Relaxed structures from a DFT study of these cases:
- MoO2Cl2 adsorbed on a full inhibitor layer of bis(dimethylamino)dimethylsilane (bound by SiMe2(NMe2)2 → SiC6H17N2* + ½ H2; 1.9 per nm²) on bare Ru(0001)
- the reaction MoO2Cl2 → MoOCl2* + O* at a full inhibitor layer of bis(dimethylamino)dimethylsilane (bound by SiMe2(NMe2)2 → SiC6H17N2* + ½ H2; 1.9 per nm²) on bare Ru(0001)
- the reaction MoO2Cl2 → MoO2Cl2* (between the inhibitors) at a full inhibitor layer of bis(dimethylamino)dimethylsilane (bound by SiMe2(NMe2)2 → SiC6H17N2* + ½ H2; 1.9 per nm²) on bare Ru(0001)
- the reaction MoO2Cl2 → MoO2Cl* + Cl* at a full inhibitor layer of bis(dimethylamino)dimethylsilane (bound by SiMe2(NMe2)2 → SiC6H17N2* + ½ H2; 1.9 per nm²) on bare Ru(0001)
- the reaction [C6H17N2Si]* + MoO2Cl2 → Cl* + [C6H17N2Si]MoO2Cl* at a full inhibitor layer of bis(dimethylamino)dimethylsilane (bound by SiMe2(NMe2)2 → SiC6H17N2* + ½ H2; 1.9 per nm²) on bare Ru(0001)
- MoO2Cl2 adsorbed on a full inhibitor layer of bis(dimethylamino)dimethylsilane (bound by SiMe2(NMe2)2 → SiC6H17N2* + ½ H2; 1.9 per nm²), less one molecule per cell, on bare Ru(0001)
- the reaction MoO2Cl2 → MoO2Cl* + Cl* at a full inhibitor layer of bis(dimethylamino)dimethylsilane (bound by SiMe2(NMe2)2 → SiC6H17N2* + ½ H2; 1.9 per nm²), less one molecule per cell, on bare Ru(0001)

They can include metastable forms and reference structures, such as a clean host or a free molecule. Learned potentials proposed many of the starting structures, and made any amorphous part.

A slab (C12Cl2H34MoN4O2Ru100Si2), relaxed in r2SCAN+rVV10 with the first 50 atoms held:
157
Lattice="13.485 0 0 -6.7425 11.6784 0 0 0 25" pbc="T T F"
Ru 0 1.557 6
Ru 2.697 1.557 6
Ru 5.394 1.557 6
Ru 8.091 1.557 6
Ru 10.788 1.557 6
Ru -1.349 3.893 6
Ru 1.348 3.893 6
Ru 4.045 3.893 6
Ru 6.742 3.893 6
Ru 9.439 3.893 6
Ru -2.697 6.229 6
Ru 0 6.229 6
Ru 2.697 6.229 6
Ru 5.394 6.229 6
Ru 8.091 6.229 6
Ru -4.046 8.564 6
Ru -1.349 8.564 6
Ru 1.348 8.564 6
Ru 4.045 8.564 6
Ru 6.742 8.564 6
Ru -5.394 10.9 6
Ru -2.697 10.9 6
Ru 0 10.9 6
Ru 2.697 10.9 6
Ru 5.394 10.9 6
Ru 1.348 0.779 8.126
Ru 4.045 0.779 8.126
Ru 6.742 0.779 8.126
Ru 9.439 0.779 8.126
Ru 12.136 0.779 8.126
Ru 0 3.114 8.126
Ru 2.697 3.114 8.126
Ru 5.394 3.114 8.126
Ru 8.091 3.114 8.126
Ru 10.788 3.114 8.126
Ru -1.349 5.45 8.126
Ru 1.348 5.45 8.126
Ru 4.045 5.45 8.126
Ru 6.742 5.45 8.126
Ru 9.439 5.45 8.126
Ru -2.697 7.786 8.126
Ru 0 7.786 8.126
Ru 2.697 7.786 8.126
Ru 5.394 7.786 8.126
Ru 8.091 7.786 8.126
Ru -4.046 10.121 8.126
Ru -1.349 10.121 8.126
Ru 1.348 10.121 8.126
Ru 4.045 10.121 8.126
Ru 6.742 10.121 8.126
Ru 2.689 1.563 10.247
Ru 8.09 1.56 10.236
Ru 0.005 6.221 10.248
Ru 5.4 6.218 10.247
Ru -4.034 8.571 10.232
Ru -5.396 10.908 10.241
Ru -2.702 10.913 10.225
Ru 2.706 10.898 10.236
Ru 5.398 10.903 10.249
Ru -0.005 1.563 10.271
Ru 5.396 1.555 10.25
Ru 10.802 1.564 10.253
Ru -1.342 3.881 10.257
Ru 1.347 3.887 10.26
Ru 4.059 3.892 10.255
Ru 6.733 3.904 10.275
Ru 9.445 3.892 10.253
Ru -2.693 6.227 10.257
Ru 2.704 6.225 10.252
Ru 8.082 6.227 10.269
Ru -1.343 8.562 10.252
Ru 1.342 8.567 10.269
Ru 4.043 8.564 10.254
Ru 6.746 8.563 10.251
Ru 0.004 10.894 10.251
Ru 9.42 0.782 12.25
Ru 1.386 0.775 12.284
Ru 4.029 0.763 12.282
Ru 6.746 0.786 12.279
Ru 2.686 3.086 12.274
Ru 8.098 3.115 12.273
Ru 10.738 3.12 12.34
Ru 9.442 5.436 12.279
Ru -1.361 5.452 12.28
Ru 1.36 5.457 12.268
Ru 4.01 5.452 12.334
Ru -2.72 7.788 12.313
Ru 2.715 7.78 12.284
Ru 5.379 7.814 12.28
Ru 8.123 7.817 12.291
Ru -4.035 10.143 12.319
Ru 4.06 10.087 12.27
Ru 6.725 10.12 12.271
Ru 12.134 0.741 12.365
Ru 0.013 3.119 12.401
Ru 5.399 3.08 12.371
Ru 6.749 5.481 12.388
Ru -0.002 7.727 12.357
Ru -1.335 10.16 12.37
Ru 1.409 10.152 12.362
Cl -4.044 8.63 14.281
C 10.392 3.079 14.461
H -1.32 5.089 14.531
C 3.724 5.438 14.466
H 5.35 7.464 14.476
O -0.171 7.81 14.462
Mo -0.356 9.583 14.483
O 1.275 10.308 14.458
N 12.02 0.589 14.617
N 5.454 2.993 14.632
H 4.052 10.533 14.627
H 9.885 0.373 14.68
H 7.558 2.783 14.68
N -0.182 3.279 14.708
H 2.84 4.863 14.746
N 6.616 5.741 14.677
H 0.62 0.187 14.809
H 4.407 1.162 14.756
H 6.654 1.271 14.81
H 9.508 2.511 14.765
H 3.387 2.606 14.793
H 0.427 5.311 14.778
H 7.068 7.8 14.824
H 6.315 10.45 14.797
H 10.281 4.088 14.871
H 3.555 6.445 14.865
H 8.671 6.113 14.959
C 6.238 7.132 15.038
C 4.047 11.554 15.04
H 1.378 1.909 15.129
C 4.325 2.187 15.143
C 6.672 2.324 15.119
C -0.435 4.698 15.057
Si 11.872 2.299 15.166
Si 5.235 4.701 15.169
C 6.405 11.484 15.163
H 1.796 3.611 15.289
H 8.193 4.441 15.252
C 7.89 5.473 15.379
C 1.016 2.877 15.466
H -0.609 4.828 16.135
H 5.994 7.214 16.107
H 3.995 11.469 16.134
H 4.334 2.131 16.24
H 6.742 2.353 16.216
Cl -1.574 10.442 16.254
H 6.387 11.464 16.26
H 0.822 2.851 16.546
H 7.799 5.692 16.45
C 11.817 2.234 17.049
C 5.245 4.646 17.052
H 10.842 1.85 17.362
H 4.343 4.146 17.412
H -0.904 1.613 17.52
H -1.581 3.239 17.47
H 6.104 4.13 17.488
H 5.224 5.655 17.467
